Relaxed structures: Fm-3m Al(111) on P-3m1 ZrS2(0001)

12 cells of Al(111) on 7 of ZrS2(0001), with [11-2] along [5-4-10]; the film is strained by −0.1% and −0.1% in the plane and +0.3% along its normal. The learned potential PET-MAD placed the film on the substrate, for up to three pairs of terminations. DFT then relaxed up to 6 Å on each side of the interface, with the rest of the substrate held and the rest of the film rigid, and the same atoms of each slab alone.

The interface (Al72S56Zr28), relaxed in r2SCAN+rVV10:
156
Lattice="-1.8389 9.5554 0 -7.3558 -6.3703 0 0 0 48" pbc="T T F"
S -7.357 -2.131 6.734
S -3.679 -2.131 6.734
S -5.518 1.054 6.734
S -1.84 1.054 6.734
S -7.357 4.239 6.734
S -3.679 4.239 6.734
S -1.84 7.425 6.734
Zr -5.521 -3.198 8.173
Zr -7.359 -0.012 8.173
Zr -3.682 -0.012 8.173
Zr -5.521 3.173 8.173
Zr -1.843 3.173 8.173
Zr -3.682 6.358 8.173
Zr -1.843 9.543 8.173
S -7.356 -4.251 9.606
S -5.517 -1.066 9.606
S -1.839 -1.066 9.606
S -7.356 2.119 9.606
S -3.678 2.119 9.606
S -5.517 5.305 9.606
S -1.839 5.305 9.606
S -7.356 -2.123 12.528
S -3.678 -2.123 12.528
S -5.517 1.062 12.528
S -1.839 1.062 12.528
S -7.356 4.247 12.528
S -3.678 4.247 12.528
S -1.839 7.432 12.528
Zr -5.517 -3.185 13.969
Zr -7.356 0 13.969
Zr -3.678 0 13.969
Zr 0 0 13.969
Zr -5.517 3.185 13.969
Zr -1.839 3.185 13.969
Zr -3.678 6.37 13.969
S -7.356 -4.247 15.41
S -5.517 -1.062 15.41
S -1.839 -1.062 15.41
S -7.356 2.123 15.41
S -3.678 2.123 15.41
S -5.517 5.309 15.41
S -1.839 5.309 15.41
S -7.356 -2.123 18.385
S -3.678 -2.123 18.385
S -5.517 1.062 18.385
S -1.839 1.062 18.385
S -7.356 4.247 18.385
S -3.678 4.247 18.385
S -1.839 7.432 18.385
Zr -5.517 -3.185 19.826
Zr -7.356 0 19.826
Zr -3.678 0 19.826
Zr 0 0 19.826
Zr -5.517 3.185 19.826
Zr -1.839 3.185 19.826
Zr -3.678 6.37 19.826
S -7.356 -4.247 21.266
S -5.517 -1.062 21.266
S -1.839 -1.062 21.266
S -7.356 2.123 21.266
S -3.678 2.123 21.266
S -5.517 5.309 21.266
S -1.839 5.309 21.266
S -7.368 -2.089 24.137
S -1.865 1.047 24.135
S -7.33 4.248 24.14
S -3.655 -2.106 24.163
S -5.521 1.07 24.197
S -3.71 4.273 24.167
S -1.852 7.408 24.166
Zr -5.52 -3.161 25.519
Zr -1.866 3.188 25.512
Zr -1.841 9.549 25.513
Zr -7.369 0.011 25.605
Zr -3.688 0.001 25.61
Zr -5.527 3.192 25.615
Zr -3.693 6.374 25.629
S -7.361 -4.238 27.035
S -5.557 -1.087 27.103
S -1.785 -1.029 27.107
S -3.629 2.111 27.106
S -7.374 2.175 27.105
S -5.572 5.346 27.108
S -1.844 5.253 27.106
Al -7.381 -4.213 29.52
Al -1.851 4.331 29.644
Al -4.59 -3.709 29.675
Al -6.416 -1.548 29.69
Al -0.991 -0.515 29.654
Al -2.812 1.661 29.671
Al -7.402 3.172 29.697
Al -3.701 -1.02 29.902
Al -8.292 0.558 29.907
Al -5.539 1.094 29.948
Al -4.625 3.744 29.908
Al -3.702 6.401 29.922
Al -5.834 -4.753 32.071
Al -7.659 -2.645 32.067
Al -4.915 -2.117 32.14
Al -1.214 1.094 32.065
Al -8.583 2.168 32.138
Al -3.04 3.2 32.138
Al -2.123 -1.55 32.171
Al -6.738 -0.001 32.196
Al -3.961 0.562 32.199
Al -5.836 2.682 32.202
Al -4.916 5.336 32.181
Al -2.134 5.842 32.172
Al -7.032 -5.82 34.501
Al -6.112 -3.165 34.501
Al -3.354 -2.635 34.501
Al -7.951 -1.042 34.501
Al -5.193 -0.511 34.501
Al -2.434 0.02 34.501
Al -7.032 1.612 34.501
Al -4.273 2.143 34.501
Al -1.515 2.674 34.501
Al -6.112 4.267 34.501
Al -3.354 4.798 34.501
Al -2.434 7.452 34.501
Al -7.338 -4.227 36.804
Al -4.58 -3.696 36.804
Al -6.419 -1.573 36.804
Al -3.66 -1.042 36.804
Al -0.902 -0.511 36.804
Al -8.258 0.551 36.804
Al -5.499 1.082 36.804
Al -2.741 1.612 36.804
Al -7.338 3.205 36.804
Al -4.58 3.736 36.804
Al -1.821 4.267 36.804
Al -3.66 6.39 36.804
Al -5.803 -4.762 39.102
Al -7.642 -2.639 39.102
Al -4.883 -2.108 39.102
Al -2.125 -1.577 39.102
Al -6.722 0.015 39.102
Al -3.964 0.546 39.102
Al -1.205 1.077 39.102
Al -8.561 2.139 39.102
Al -5.803 2.67 39.102
Al -3.044 3.201 39.102
Al -4.883 5.324 39.102
Al -2.125 5.855 39.102
Al -7.031 -5.83 41.423
Al -6.112 -3.176 41.423
Al -3.353 -2.645 41.423
Al -7.951 -1.052 41.423
Al -5.192 -0.522 41.423
Al -2.434 0.009 41.423
Al -7.031 1.602 41.423
Al -4.273 2.133 41.423
Al -1.514 2.663 41.423
Al -6.112 4.256 41.423
Al -3.353 4.787 41.423
Al -2.434 7.441 41.423

The strained slab of Fm-3m Al(111) alone (Al72), relaxed in r2SCAN+rVV10:
72
Lattice="-1.8389 9.5554 0 -7.3558 -6.3703 0 0 0 25.6" pbc="T T F"
Al -7.369 -4.218 6.965
Al -4.61 -3.688 6.965
Al -6.449 -1.564 6.965
Al -3.691 -1.033 6.965
Al -0.932 -0.502 6.965
Al -8.288 0.559 6.965
Al -5.53 1.09 6.965
Al -2.771 1.621 6.965
Al -7.369 3.214 6.965
Al -4.61 3.744 6.965
Al -1.852 4.275 6.965
Al -3.691 6.399 6.965
Al -5.824 -4.753 9.311
Al -7.663 -2.63 9.311
Al -4.904 -2.099 9.311
Al -2.146 -1.568 9.311
Al -6.743 0.024 9.311
Al -3.985 0.555 9.311
Al -1.227 1.086 9.311
Al -8.582 2.148 9.311
Al -5.824 2.679 9.311
Al -3.066 3.21 9.311
Al -4.905 5.333 9.311
Al -2.146 5.864 9.311
Al -7.058 -5.812 11.649
Al -6.139 -3.157 11.649
Al -3.381 -2.626 11.649
Al -7.978 -1.034 11.649
Al -5.219 -0.503 11.649
Al -2.461 0.028 11.649
Al -7.058 1.62 11.649
Al -4.3 2.151 11.649
Al -1.542 2.682 11.649
Al -6.139 4.275 11.649
Al -3.381 4.806 11.649
Al -2.461 7.46 11.649
Al -7.365 -4.219 13.952
Al -4.606 -3.688 13.952
Al -6.445 -1.565 13.952
Al -3.687 -1.034 13.952
Al -0.929 -0.503 13.952
Al -8.284 0.559 13.952
Al -5.526 1.09 13.952
Al -2.768 1.62 13.952
Al -7.365 3.213 13.952
Al -4.606 3.744 13.952
Al -1.848 4.275 13.952
Al -3.687 6.398 13.952
Al -5.829 -4.754 16.251
Al -7.668 -2.631 16.251
Al -4.91 -2.1 16.251
Al -2.151 -1.569 16.251
Al -6.749 0.023 16.251
Al -3.99 0.554 16.251
Al -1.232 1.085 16.251
Al -8.588 2.147 16.251
Al -5.829 2.678 16.251
Al -3.071 3.208 16.251
Al -4.91 5.332 16.251
Al -2.151 5.863 16.251
Al -7.058 -5.822 18.571
Al -6.138 -3.168 18.571
Al -3.38 -2.637 18.571
Al -7.977 -1.044 18.571
Al -5.219 -0.514 18.571
Al -2.461 0.017 18.571
Al -7.058 1.61 18.571
Al -4.299 2.141 18.571
Al -1.541 2.671 18.571
Al -6.138 4.264 18.571
Al -3.38 4.795 18.571
Al -2.461 7.449 18.571
